Relaxed structures: CrY on amorphous HfO2

The learned potential PET-MAD made the oxide and the electrode by melting and quenching. DFT then relaxed the atoms toward forces of 0.1 eV/Å.

A periodic stack of oxide and electrode (Cr27Hf42O84Y27), relaxed in r2SCAN:
180
Lattice="10.5 0 0 0 10.5 0 0 0 25.6131" pbc="T T T"
Hf 4.196 5.775 0.186
Hf 5.549 0.138 0.323
O 9.006 2.863 0.427
O 7.087 9.188 0.904
O 1.212 2.193 1.05
Hf 7.13 7.085 1.158
O 0.376 7.681 1.161
O 9.088 0.468 1.452
O 0.524 4.64 1.545
O 3.616 4.343 1.612
O 3.222 6.988 1.61
O 5.632 5.892 1.704
O 1.968 10.122 1.651
O 4.747 9.583 1.841
O 6.106 1.26 2.023
Hf 0.005 9.544 1.993
Hf 2.054 3.483 2.436
O 8.756 6.609 2.366
Hf 9.407 2.109 2.705
Hf 0.29 6.283 2.72
Hf 3.208 8.77 2.681
Hf 6.936 9.853 2.956
O 6.703 7.822 3.064
Hf 4.161 5.659 3.232
O 8.989 9.071 3.298
O 3.248 2.094 3.498
O 8.613 3.643 3.546
O 2.106 5.251 3.531
O 1.15 8.058 3.508
O 0.118 0.493 3.617
Hf 5.277 1.994 3.673
O 8.025 1.015 3.826
O 5.444 4.013 3.833
O 0.628 2.899 3.851
O 4.168 7.558 4.033
O 5.377 0.062 4.291
Hf 8.253 7.385 4.371
O 2.605 9.946 4.41
O 9.84 5.988 4.527
Hf 1.751 1.262 4.739
O 7.396 9.283 5.066
Hf 9.178 10.497 5.247
Hf 9.637 3.988 5.25
O 4.09 5.391 5.364
Hf 1.37 8.66 5.475
O 6.705 6.502 5.562
O 5.957 2.157 5.784
Hf 5.955 4.296 5.835
O 9.801 8.489 5.798
O 9.592 2.012 5.914
Hf 4.811 7.315 6.002
O 0.789 0.012 6.185
Hf 6.146 0.032 6.189
O 2.478 2.343 6.296
O 8.012 4.291 6.425
Hf 2.774 4.37 6.546
O 0.737 4.544 6.459
O 2.878 7.927 6.481
O 8.081 0.065 7.122
O 5.402 8.906 7.078
Y 8.209 2.346 7.795
Y 1.339 1.238 8.094
Y 4.664 2.379 8.074
Y 7.222 6.07 8.08
Y 9.635 8.942 8.254
Y 0.247 5.265 8.455
Y 3.404 8.755 8.536
Y 6.679 9.92 9.296
Y 4.127 5.615 9.608
Cr 6.428 4.065 9.949
Cr 8.775 4.223 10.19
Cr 8.614 6.902 10.34
Cr 6.883 2.282 10.48
Y 1.907 3.204 10.648
Y 1.03 7.248 10.702
Cr 1.183 10.146 10.758
Y 4.106 0.697 10.909
Cr 6.271 7.5 10.861
Y 9.55 1.423 11.164
Cr 8.656 8.885 11.42
Cr 9.895 4.812 11.56
Cr 7.061 5.67 11.714
Cr 6.81 0.988 12.171
Cr 6.332 9.123 12.229
Cr 0.517 9.575 12.31
Cr 7.848 3.547 12.441
Y 4.882 3.42 12.566
Cr 9.504 7.298 12.628
Y 3.418 8.526 12.55
Cr 5.135 6.362 13.279
Cr 7.377 7.414 13.332
Y 1.601 5.212 13.434
Cr 5.399 0.246 13.64
Y 2.071 1.273 13.84
Cr 8.989 5.324 13.871
Cr 9.598 2.889 13.993
Cr 7.379 2.306 14.111
Y 8.619 10.099 14.158
Cr 6.603 5.05 14.325
Cr 5.899 8.72 14.781
Cr 3.928 7.146 15.052
Y 0.989 8.326 15.246
Cr 4 9.542 15.248
Cr 8.5 6.735 15.328
Cr 8.36 3.865 15.474
Cr 6.166 6.702 15.729
Y 3.974 4.252 15.976
Y 5.821 1.299 16.274
Y 0.173 5.107 16.76
Y 9.67 1.643 16.858
Y 2.391 0.618 17.488
Y 8.23 8.434 17.518
Y 4.716 8.008 17.75
Y 6.957 5.13 17.864
O 5.979 1.549 18.533
O 8.691 0.036 18.735
Hf 4.569 2.913 19.02
O 0.396 5.014 19.087
O 6.412 8.931 19.053
O 7.957 6.661 19.364
Hf 1.41 3.246 19.459
O 5.195 6.702 19.544
O 2.992 1.709 19.614
Hf 10.432 0.078 19.738
Hf 6.897 0.277 19.701
O 3.216 4.349 19.66
O 1.879 9.91 20.132
O 10.399 2.062 20.202
O 5.858 4.123 20.243
Hf 9.644 6 20.298
O 10.182 8.364 20.459
Hf 6.682 7.639 20.689
Hf 4.286 5.525 20.899
O 8.894 4.263 20.995
O 5.32 0.411 21.15
O 7.647 1.592 21.078
Hf 1.631 8.167 21.213
Hf 3.364 0.404 21.262
O 2.555 6.403 21.367
O 7.437 9.458 21.452
Hf 7.176 3.466 21.587
O 1.312 3.512 21.68
O 10.113 0.251 21.867
O 0.177 6.192 22.043
O 8.271 7.024 21.96
O 3.375 8.999 21.979
O 5.31 7.083 22.131
Hf 10.191 2.319 22.229
Hf 9.289 8.887 22.477
O 3.797 4.417 22.573
Hf 6.788 0.605 22.866
O 2.965 1.359 22.918
Hf 1.751 5.09 22.909
O 0.859 8.646 22.922
O 5.81 2.468 22.953
O 7.338 4.692 23.165
O 8.367 2.231 23.341
O 10.089 4.051 23.505
Hf 9.051 5.889 23.599
Hf 4.342 8.17 23.651
O 8.32 10.098 23.78
Hf 4.006 2.853 23.88
O 5.454 9.894 23.941
O 2.941 6.67 24.235
O 9.437 7.762 24.218
O 0.395 1.693 24.265
O 2.299 3.825 24.578
O 0.561 5.836 24.654
Hf 7.236 3.587 24.842
O 2.744 9.208 24.791
Hf 1.008 7.857 24.855
Hf 9.118 0.885 25.094
O 6.947 1.377 25.092
O 5.28 4.048 25.101
O 5.462 7.219 25.108
Hf 1.988 0.524 25.375
Hf 0.37 3.698 25.371
O 8.018 5.475 25.42
O 0.174 9.894 25.444
O 3.895 1.342 25.453

A periodic stack of oxide and electrode (Cr27Hf42O84Y27), relaxed in r2SCAN:
180
Lattice="10.5 0 0 0 10.5 0 0 0 25.8367" pbc="T T T"
O 4.886 1.318 0.201
Hf 8.329 7.384 0.215
Hf 5.377 3.388 0.305
O 6.936 9.167 0.304
Hf 7.668 0.587 0.512
O 9.704 8.935 0.632
O 7.17 2.457 0.841
O 1.297 6.099 0.833
Hf 0.714 2.164 1.142
Hf 2.807 7.601 1.167
O 2.546 1.308 1.312
O 9.37 1.277 1.363
O 9.872 3.891 1.425
O 4.124 9.558 1.373
O 7.153 7.191 1.883
O 4.36 3.132 2.09
O 4.496 7.06 2.095
Hf 5.777 8.681 2.1
O 6.592 0.183 2.236
Hf 4.487 1.151 2.303
Hf 8.322 3.096 2.446
O 6.809 4.474 2.438
O 9.621 6.847 2.39
O 1.749 8.649 2.505
Hf 0.403 5.22 2.591
Hf 10.212 8.915 2.712
Hf 4.725 5.066 2.775
O 1.166 3.162 2.932
O 2.589 5.414 3.055
Hf 7.719 6.109 3.48
O 0.41 0.235 3.585
O 9.034 4.593 3.763
O 8.553 9.234 3.788
O 3.26 0.752 3.864
O 5.675 1.568 4.035
O 8.554 1.8 3.99
O 5.737 9.054 4.099
Hf 7.198 0.164 4.433
O 5.896 5.877 4.38
Hf 2.342 3.863 4.472
Hf 2.053 9.749 4.526
O 4.327 3.763 4.56
O 0.488 8.131 4.596
O 0.686 5.2 4.749
O 3.192 8.045 4.963
O 8.501 6.871 5.174
Hf 10.208 1.41 5.275
Hf 4.365 1.481 5.564
O 1.777 2.336 5.662
Hf 1.726 6.765 5.683
O 8.678 0.245 6.015
Hf 9.428 5.237 6.048
Hf 9.385 8.58 5.97
Hf 4.917 8.752 6
O 0.682 10.243 6.066
O 5.896 0.241 6.151
Hf 5.331 4.862 6.157
O 3.374 10.232 6.205
O 2.855 5.065 6.282
O 9.846 3.164 6.478
O 7.351 4.83 6.69
O 5.032 6.818 6.795
O 4.878 2.923 6.911
O 1.897 7.674 7.428
Y 1.379 3.618 7.563
Y 7.389 10.439 7.848
Y 7.089 7.007 7.984
Y 1.747 9.826 8.026
Cr 0.019 6.883 8.059
Y 8.37 3.758 8.633
Y 3.483 6.576 8.597
Y 4.933 2.676 9.053
Cr 9.308 8.587 9.169
Cr 5.077 9.412 9.612
Cr 0.161 5.352 9.775
Cr 3.3 0.572 10.383
Cr 0.671 7.71 10.392
Cr 9.136 6.561 10.536
Cr 7.404 8.501 10.512
Y 1.032 2.504 10.673
Cr 0.292 10.036 10.723
Cr 4.926 8.029 10.842
Cr 2.741 8.929 10.836
Y 6.364 5.599 11.072
Y 7.61 0.883 11.151
Y 2.645 5.891 11.711
Cr 9.236 8.821 11.89
Cr 4.66 10.428 11.902
Y 4.615 2.814 12.387
Cr 2.225 0.422 12.492
Cr 10.371 6.425 12.563
Y 8.781 3.856 12.709
Cr 1.189 8.537 12.665
Cr 10.452 0.484 12.762
Cr 3.441 8.658 13.208
Cr 8.563 7.014 13.304
Y 6.27 8.724 13.481
Cr 8.687 10.195 13.754
Cr 6.327 1.019 13.966
Y 1.476 2.996 13.987
Cr 4.04 0.604 14.193
Cr 10.104 8.505 14.333
Y 5.691 5.598 14.605
Cr 1.612 9.949 14.593
Cr 6.652 2.902 14.732
Y 2.149 6.585 14.951
Cr 4.688 2.753 15.209
Cr 3.631 9.252 15.36
Y 9.342 5.486 15.919
Y 8.066 8.574 16.169
Y 9.313 1.544 16.309
Y 2.514 1.629 16.721
Y 5.772 0.518 16.773
Y 1.279 8.805 17.195
Y 4.807 7.492 17.582
Y 5.921 3.811 17.764
Y 1.929 4.857 18.264
O 9.762 1.748 18.549
O 2.191 2.688 18.791
O 5.675 0.333 18.989
Hf 8.797 4.908 19.278
Hf 7.895 1.215 19.374
Y 9.441 8.252 19.383
O 1.034 8.895 19.38
Hf 3.86 1.341 19.641
O 7.503 3.366 19.609
O 5.351 4.965 19.782
O 5.167 7.772 19.784
O 7.928 9.681 19.773
Hf 0.513 2.323 20.108
O 0.095 4.478 20.111
O 2.549 5.386 20.346
O 8.31 6.513 20.31
O 1.771 0.845 20.506
Hf 5.976 9.517 20.511
O 3.988 10.033 20.844
Hf 4.288 6.297 20.929
O 9.301 1.623 21.042
Hf 5.839 3.398 20.975
Hf 2.033 9.447 20.997
O 6.666 1.009 21.235
O 4.041 2.464 21.375
O 10.345 7.635 21.445
Hf 0.984 5.927 21.619
O 2.549 7.479 21.666
O 1.22 2.888 22.126
O 7.038 8.758 22.216
O 4.7 4.766 22.303
Hf 8.491 7.204 22.291
O 7.159 3.133 22.582
Hf 8.103 1.312 22.672
O 7.163 5.816 22.802
O 4.784 7.325 22.81
Hf 3.141 3.392 22.932
O 9.826 5.424 22.865
O 1.716 9.624 23.026
O 2.018 5.153 23.218
O 9.838 0.199 23.316
Hf 0.591 1.811 23.73
Hf 2.997 8.024 23.698
Hf 8.21 4.41 23.807
O 9.227 2.632 23.923
O 2.752 1.685 23.954
O 0.973 7.31 24.082
O 8.859 8.202 24.126
Hf 6.28 9.004 24.117
Hf 5.249 5.757 24.166
O 4.378 9.558 24.224
O 7.214 0.382 24.307
Hf 0.177 9.233 24.51
O 4.178 3.943 24.633
Hf 0.686 5.437 24.859
O 6.537 7.171 24.941
O 6.678 4.526 25.063
O 0.959 3.338 25.23
O 3.664 6.788 25.155
O 9.206 5.692 25.337
Hf 3.134 0.344 25.448
O 0.852 0.611 25.398
O 2.165 8.945 25.524

A periodic stack of oxide and electrode (Cr27Hf42O84Y27), relaxed in r2SCAN:
180
Lattice="10.5 0 0 0 10.5 0 0 0 25.0885" pbc="T T T"
Hf 2.328 10.34 0.07
Hf 8.645 7.499 0.17
O 0.589 0.959 0.447
Hf 1.193 4.856 0.525
Hf 5.711 10.044 0.533
O 7.691 3.492 0.588
O 7.125 8.535 1.064
O 7.461 6.085 1.181
O 10.033 6.282 1.163
O 4.552 3.197 1.292
O 10.295 3.626 1.334
O 3.883 0.481 1.451
O 2.084 6.538 1.455
O 4.542 6.472 1.5
O 9.593 8.941 1.514
Hf 6.421 2.355 1.646
O 7.223 0.487 1.714
Hf 10.21 1.753 2.006
O 1.823 9.684 2.043
Hf 8.672 4.717 2.07
Hf 0.769 7.979 2.087
O 2.4 4.26 2.209
O 5.187 8.984 2.364
Hf 6.213 7.07 2.453
O 1.382 1.833 2.891
O 8.337 2.706 2.913
Hf 8.203 9.664 2.862
Hf 3.415 2.658 2.992
Hf 3.287 5.863 3.201
Hf 3.533 9.687 3.185
O 5.397 1.887 3.365
O 9.698 0.484 3.605
O 7.287 5.349 3.576
O 2.549 7.863 3.603
O 7.685 7.956 3.655
O 9.891 5.077 3.77
O 10.354 7.82 3.908
O 5.014 6.675 4.119
O 3.247 0.92 4.227
O 4.26 4.15 4.197
O 7.222 0.145 4.517
Hf 8.781 6.554 4.737
Hf 8.314 1.797 4.819
Hf 1.146 1.179 4.905
O 1.958 3.093 4.899
O 2.003 5.711 4.86
O 4.598 9.441 5.112
Hf 5.335 0.901 5.18
O 6.772 2.855 5.366
Hf 6.289 4.863 5.439
Hf 1.393 7.735 5.364
O 10.096 2.491 5.456
Hf 0.363 4.444 5.509
O 1.515 9.777 5.47
O 6.999 6.848 5.929
O 8.552 4.839 6.103
Hf 4.981 7.63 6.124
Hf 3.387 3.858 6.205
O 10.413 6.564 6.231
O 4.586 5.581 6.404
O 4.084 1.892 6.471
O 2.944 7.733 6.762
O 1.596 4.25 7.195
Y 3.003 10.153 7.358
Y 8.329 6.665 7.84
Y 7.948 3.302 7.914
Y 6.895 10.226 8.015
Cr 5.125 2.344 8.1
Cr 5.021 4.656 8.175
Y 1.826 6.133 8.323
Y 2.077 2.711 9.176
Y 9.947 0.213 9.472
Y 4.782 7.908 9.529
Cr 6.427 5.295 9.749
Cr 4.621 0.599 9.972
Cr 9.472 5.002 10.109
Cr 7.289 1.675 10.254
Cr 5.324 3.203 10.322
Cr 3.76 5.024 10.284
Cr 2.886 10.254 10.443
Cr 9.68 3.074 10.655
Cr 7.237 10.255 10.794
Y 0.762 7.768 10.852
Cr 7.475 4.211 11.294
Cr 1.411 4.635 11.302
Y 7.92 7.408 11.309
Cr 3.9 1.824 11.665
Cr 5.408 5.728 11.735
Cr 3.21 6.725 11.659
Y 1.001 1.483 12.33
Cr 6.099 1.564 12.271
Cr 3.352 3.971 12.313
Cr 9.869 5.271 12.302
Cr 8.482 0.553 12.499
Y 4.877 9.415 12.487
Cr 8.507 2.882 12.596
Cr 9.689 9.388 12.739
Cr 5.688 3.583 12.92
Cr 1.767 5.884 13.098
Cr 10.192 6.838 13.654
Y 1.981 8.863 13.725
Y 7.721 5.295 14.193
Y 4.422 6.074 14.504
Y 3.875 1.936 14.583
Y 7.332 8.815 14.571
Cr 9.835 10.446 14.593
Y 0.401 3.868 14.728
Y 7.365 1.88 14.976
Cr 10.027 8.536 15.269
Y 1.571 6.629 16.664
Y 1.339 10.001 16.9
Y 4.945 9.693 17.038
Y 5.824 4.321 17.201
Y 8.783 6.564 17.222
Y 8.479 10.05 17.594
Y 9.065 3.078 17.878
Y 2.528 2.458 18.199
O 2.557 8.028 18.307
O 4.099 4.214 18.562
O 0.257 6.602 18.731
O 0.026 9.855 18.741
O 6.419 10.107 18.738
O 6.035 6.151 18.842
Hf 3.943 6.456 18.842
O 8.356 8.081 18.938
O 0.4 2.791 19.167
O 8.573 1.341 19.317
Hf 0.83 4.805 19.614
Hf 6.39 8.177 19.65
O 6.434 3.218 19.69
Hf 3.071 9.295 19.839
O 2.097 0.683 19.862
Hf 10.186 8.13 19.917
Hf 10.488 0.94 20.076
Hf 6.613 1.157 20.132
Hf 7.272 5.055 20.091
O 9.292 4.928 20.222
Hf 4.417 3.617 20.444
O 2.693 5.604 20.384
O 4.697 1.618 20.745
O 4.498 7.894 20.65
O 1.42 8.729 20.885
O 7.154 6.829 21.239
O 9.473 9.925 21.199
O 5.261 5.182 21.302
O 6.511 9.59 21.264
O 0.815 4.448 21.647
Hf 2.821 1.415 21.738
O 10.171 7.118 21.679
O 0.739 1.79 21.797
O 3.623 10.033 21.791
O 7.326 1.452 22.015
O 7.706 4.242 22.096
O 3.388 3.458 22.325
Hf 9.57 5.239 22.395
Hf 2.38 5.33 22.462
Hf 4.945 8.787 22.521
Hf 8.147 10.091 22.724
Hf 6.384 5.715 22.906
O 2.711 7.342 22.893
Hf 0.844 8.394 22.933
O 1.249 10.339 23.318
Hf 7.561 2.763 23.645
O 9.526 3.489 23.596
Hf 0.259 1.898 23.733
O 5.761 3.927 23.746
O 8.229 6.205 23.729
O 5.166 7.053 23.703
O 9.359 8.706 23.741
O 0.706 5.834 23.777
O 6.476 9.518 23.781
O 3.282 1.301 23.876
O 8.853 1.058 23.961
Hf 3.998 3.113 24.41
O 1.688 3.218 24.503
O 3.204 5.157 24.455
O 4.054 9.149 24.618
O 5.969 1.552 24.872
Hf 3.421 7.142 24.95
O 1.579 8.371 24.968

A periodic stack of oxide and electrode (Cr27Hf42O84Y27), relaxed in r2SCAN:
180
Lattice="10.5 0 0 0 10.5 0 0 0 25.6662" pbc="T T T"
O 9.488 0.236 0.053
Hf 5.48 4.38 0.246
O 8.93 8.152 0.155
O 4.785 0.53 0.301
Hf 3.199 2.017 0.538
Hf 3.241 7.176 0.476
Hf 7.22 7.029 0.7
O 1.262 1.29 0.928
O 7.088 10.151 1.087
O 9.017 2.758 1.244
O 9.025 5.899 1.197
O 1.393 6.551 1.344
O 5.227 7.699 1.445
O 2.947 9.054 1.385
Hf 7.06 1.794 1.573
O 5.079 2.834 1.609
O 3.885 5.456 1.591
O 6.566 5.364 1.776
O 0.459 9.405 1.794
Hf 4.903 9.793 1.909
Hf 8.948 9.41 2.066
O 2.666 3.286 2.213
O 3.382 0.811 2.452
Hf 8.886 4.428 2.555
O 7.61 7.908 2.611
Hf 2.159 5.269 2.803
O 0.355 4.212 2.891
O 8.457 0.517 3.045
O 7.37 3.121 3.041
O 5.792 0.956 3.072
Hf 1.781 10.239 3.07
Hf 5.255 6.137 3.195
Hf 4.118 2.638 3.544
O 3.384 6.764 3.672
O 4.809 9.306 3.901
O 0.386 0.937 4.009
O 5.305 4.352 4.099
O 9.598 8.768 4.055
O 8.201 5.527 4.206
Hf 0.879 2.889 4.444
O 2.56 4.183 4.535
Hf 7.932 7.538 4.602
O 1.978 8.933 4.577
O 2.687 1.702 4.833
O 9.31 3.351 4.831
O 5.936 7.075 4.924
Hf 9.19 0.141 4.998
Hf 5.981 0.182 4.995
Hf 7.112 3.286 5.014
O 0.646 5.978 5.033
Hf 3.752 8.196 5.328
O 5.298 2.17 5.368
O 7.475 9.401 5.363
O 7.669 1.395 5.553
Hf 0.541 7.872 5.882
Hf 9.543 5.009 6.227
O 3.751 6.323 6.179
O 8.995 7.077 6.315
O 0.724 3.505 6.389
O 4.669 10.176 6.432
Hf 2.121 5.17 6.487
O 10.342 9.811 6.474
O 7.419 4.462 6.659
Y 3.644 1.792 6.809
Y 5.63 5.907 7.031
Cr 2.92 7.328 7.857
Y 1.057 9.778 8.366
Y 0.528 2.824 8.528
Cr 1.057 6.655 8.505
Y 8.824 7.497 8.642
Y 4.778 9.401 8.57
Y 7.62 3.988 8.987
Y 3.257 4.614 9.739
Cr 10.245 5.104 9.679
Y 8.224 0.671 9.906
Cr 2.845 7.645 9.964
Y 5.994 6.679 10.533
Y 2.849 1.202 10.775
Cr 1.342 6.464 10.995
Cr 0.103 1.812 11.361
Cr 9.446 5.762 11.355
Y 10.493 9.089 11.499
Cr 8.918 3.583 11.645
Cr 1.044 3.981 11.849
Y 5.948 2.598 12.006
Y 3.343 8.684 12.395
Cr 8.965 1.512 12.54
Y 7.212 9.258 12.534
Y 3.431 5.544 13.167
Cr 2.867 2.874 13.315
Cr 10.213 3.612 13.491
Y 7.342 5.344 13.615
Y 0.174 6.59 13.882
Y 1.051 0.702 14.073
Y 4.716 0.425 14.349
Cr 4.636 3.39 14.722
Cr 1.92 3.783 15.094
Cr 2.067 8.484 15.065
Y 7.827 2.29 15.186
Y 4.905 7.632 15.595
Y 8.893 9.122 15.731
Cr 10.188 4.508 15.862
Cr 3.475 2.075 15.986
Cr 3.698 4.809 16.33
Cr 8.146 5.149 16.341
Cr 2.094 6.396 16.291
Cr 2.72 9.993 16.404
Cr 10.324 6.474 16.781
Cr 0.939 8.664 16.967
Y 0.476 1.821 17.157
Cr 2.864 8.083 17.672
Cr 2.992 3.304 17.755
Cr 1.333 4.749 17.823
Y 5.246 0.054 17.998
Y 5.998 3.664 18.013
Cr 8.875 4.489 17.976
O 9.64 8.189 18.181
Y 7.287 7.256 18.288
O 10 0.916 18.82
Hf 3.724 5.639 19.088
O 6.107 1.641 19.343
O 5.871 5.662 19.447
O 4.031 3.573 19.492
O 7.771 3.655 19.517
O 3.497 7.643 19.497
Hf 0.02 9.599 19.525
Hf 8.254 1.696 19.634
Hf 10.34 6.438 19.555
O 1.687 5.356 19.785
O 6.106 8.877 19.822
O 3.968 0.151 19.895
O 8.374 7.224 20.339
Hf 1.021 3.487 20.421
O 8.643 10.068 20.403
Hf 4.506 2.04 20.736
Hf 7.525 5.318 20.712
Hf 4.21 8.952 20.774
O 9.761 5.04 20.909
O 0.617 7.867 20.861
O 9.885 2.401 20.972
O 2.437 2.188 21.25
O 0.641 0.055 21.265
Hf 7.389 8.643 21.378
O 7.595 1.495 21.698
O 6.622 6.721 22.03
O 5.37 3.182 22.126
O 2.656 9.092 22.21
Hf 9.497 0.796 22.254
O 1.28 4.244 22.434
O 3.376 6.386 22.448
O 5.49 8.884 22.434
Hf 2.162 0.562 22.504
O 4.238 0.735 22.46
O 7.8 4.323 22.517
Hf 1.584 7.377 22.702
Hf 9.772 4.519 22.944
O 8.596 9.511 22.92
Hf 6.911 2.6 23.264
O 10.142 6.473 23.337
Hf 5.359 6.961 23.576
O 9.136 2.403 23.685
O 0.504 0.764 23.759
Hf 2.802 4.473 23.836
O 6.599 0.61 24.036
Hf 4.738 10.139 24.093
O 1.012 8.328 24.53
O 2.773 0.322 24.561
O 1.879 6.058 24.614
O 3.965 8.26 24.558
O 4.181 3.192 24.776
O 4.273 5.678 24.79
O 6.676 5.812 24.842
O 6.495 8.354 24.76
Hf 7.912 9.773 24.788
O 1.763 3.138 24.999
O 10.097 4.488 24.977
Hf 10.317 2.439 25.421
O 6.84 2.948 25.38
Hf 10.453 6.489 25.444
Hf 1.02 10.054 25.519

A periodic stack of oxide and electrode (Cr27Hf42O84Y27), relaxed in r2SCAN:
180
Lattice="10.5 0 0 0 10.5 0 0 0 25.5739" pbc="T T T"
O 7.962 5.367 0.088
Hf 1.401 1.405 0.276
Hf 7.767 1.134 0.446
Hf 10.493 8.578 0.56
O 9.642 2.154 0.821
O 6.248 0.002 1.243
O 6.295 2.563 1.171
O 1.126 10.131 1.169
O 8.905 9.872 1.272
O 2.252 5.256 1.593
O 7.156 7.533 1.601
O 1.53 7.712 1.61
O 3.845 9.792 1.608
O 9.951 4.737 1.703
O 6.135 4.908 2.008
O 9.68 7.227 2.074
O 1.485 2.22 2.154
Hf 8.041 5.662 2.302
Hf 10.15 2.954 2.719
Hf 0.903 6.127 2.796
Hf 2.349 9.175 2.793
O 4.152 1.672 2.893
Hf 8.303 8.716 2.854
Hf 5.538 3.262 3.141
Hf 5.313 10.47 3.069
O 8.376 3.944 3.565
O 9.372 1.435 3.764
O 6.525 1.597 3.75
O 1.731 0.207 3.904
O 1.051 4.011 3.883
Hf 2.548 2.328 4.012
O 7.791 6.875 4.027
O 4.06 9.066 3.994
O 6.872 9.473 4.005
O 1.82 7.542 4.173
O 3.918 3.75 4.315
O 9.717 8.992 4.389
O 10.213 5.946 4.716
O 6.323 4.071 5.015
Hf 0.065 0.316 5.106
Hf 7.887 2.194 5.126
Hf 7.843 5.314 5.442
O 1.026 2.132 5.61
Hf 3.797 7.896 5.689
Hf 7.501 8.249 5.819
Hf 0.494 4.257 5.901
Hf 0.411 7.594 5.867
O 8.969 3.692 6.196
O 9.011 0.931 6.325
O 5.597 8.446 6.361
Hf 4.675 3.971 6.472
O 4.29 6.042 6.542
O 6.532 1.964 6.602
O 2.37 4.104 6.674
O 0.729 9.729 6.656
O 2.159 7.55 6.87
O 9.217 8.075 6.878
O 0.267 5.872 7.174
Y 5.365 0.203 7.304
Y 2.23 2.009 7.691
Y 9.366 10.055 8.096
Y 2.533 5.693 8.245
Y 5.762 6.896 8.212
Y 7.78 2.86 8.265
Y 2.249 9.186 8.447
Y 9.189 6.559 8.62
Cr 4.575 2.697 9.17
Cr 5.725 4.392 9.305
Cr 4.074 0.481 10.359
Y 6.855 9.869 10.415
Cr 2.038 0.874 10.64
Cr 3.091 2.873 10.828
Cr 4.239 4.846 10.765
Y 0.203 8.545 11.103
Y 3.939 7.928 11.22
Y 9.717 1.355 11.503
Y 8.646 4.675 11.479
Y 1.485 5.398 11.523
Y 6.191 2.563 11.592
Cr 5.991 5.693 11.703
Cr 2.218 10.056 12.479
Cr 4.066 0.927 12.565
Y 7.939 7.655 12.995
Cr 5.67 9.787 13.086
Y 1.658 2.297 13.583
Cr 7.538 0.133 13.73
Y 4.025 4.3 13.681
Cr 0.314 10.253 13.696
Cr 6.901 4.79 13.771
Cr 7.879 2.487 14.03
Cr 5.539 1.727 14.34
Y 1.331 7.758 14.531
Y 4.896 7.266 14.558
Cr 2.997 10.27 14.647
Y 10.036 4.78 14.706
Cr 9.527 1.616 14.88
Cr 5.198 10.242 15.242
Cr 9.26 9.69 15.251
Cr 7.119 8.859 15.455
Cr 1.06 0.043 15.72
Cr 6.024 3.887 15.669
Cr 7.116 5.962 15.863
Cr 9.136 7.398 16.042
Cr 8.088 3.587 16.097
Y 7.197 0.928 16.763
Y 3.453 1.934 16.839
Cr 8.691 5.624 17.261
Cr 9.65 8.946 17.281
Y 3.721 8.998 17.274
Y 10.377 2.604 17.746
Y 0.9 6.615 17.909
Hf 6.947 7.924 18.031
Y 4.489 5.312 18.088
Hf 7.283 3.666 18.705
O 4.938 7.458 18.668
O 1.882 1.945 18.789
O 8.478 9.163 18.879
O 6.956 1.613 19.037
O 4.366 2.632 18.952
O 0.496 8.583 19.129
O 9.945 0.803 19.209
Hf 1.271 10.457 19.196
O 9.184 3.61 19.367
O 3.458 9.985 19.52
O 5.994 4.881 19.72
O 10.221 6.049 19.732
O 6.06 9.659 19.7
Hf 5.114 0.959 19.914
O 2.863 5.034 19.851
O 7.404 7.133 20.042
Hf 8.181 0.303 20.12
Hf 2.833 3.024 20.288
Hf 9.376 7.832 20.317
Hf 4.522 8.434 20.4
O 0.873 3.146 21.041
Hf 9.823 4.552 21.047
O 1.385 0.295 21.354
Hf 6.787 5.87 21.395
O 3.978 1.711 21.477
O 7.789 4.028 21.531
O 8.285 9.307 21.536
O 6.655 0.981 21.602
O 9.076 1.427 21.648
O 4.796 6.511 21.63
O 2.829 8.002 21.67
Hf 2.742 5.794 21.77
O 0.193 8.338 21.936
O 8.866 6.279 21.983
O 0.828 5.609 22.178
O 5.15 9.172 22.157
O 3.141 3.903 22.335
Hf 0.325 1.744 22.369
Hf 1.749 9.352 22.836
Hf 7.629 2.471 22.852
Hf 6.902 9.77 22.907
O 6.761 7.323 23.045
O 9.669 3.34 23.217
O 5.893 3.594 23.333
Hf 10.242 6.957 23.344
Hf 4.213 2.508 23.455
Hf 4.645 7.547 23.518
O 3.029 6.271 23.817
O 0.846 0.592 23.958
O 5.543 0.992 23.99
O 8.045 0.54 24.133
O 3.435 9.161 24.141
O 0.948 8.321 24.379
O 8.991 7.892 24.718
O 5.962 8.906 24.706
O 0.299 5.669 24.847
O 7.785 3.006 24.859
O 3.224 1.343 25.042
O 5.456 6.183 24.97
O 1.17 3.312 25.072
O 4.044 3.832 25.138
Hf 9.652 3.998 25.21
Hf 7.151 7.275 25.21
Hf 2.341 4.975 25.27
Hf 4.577 10.318 25.375
Hf 6.077 4.19 25.51
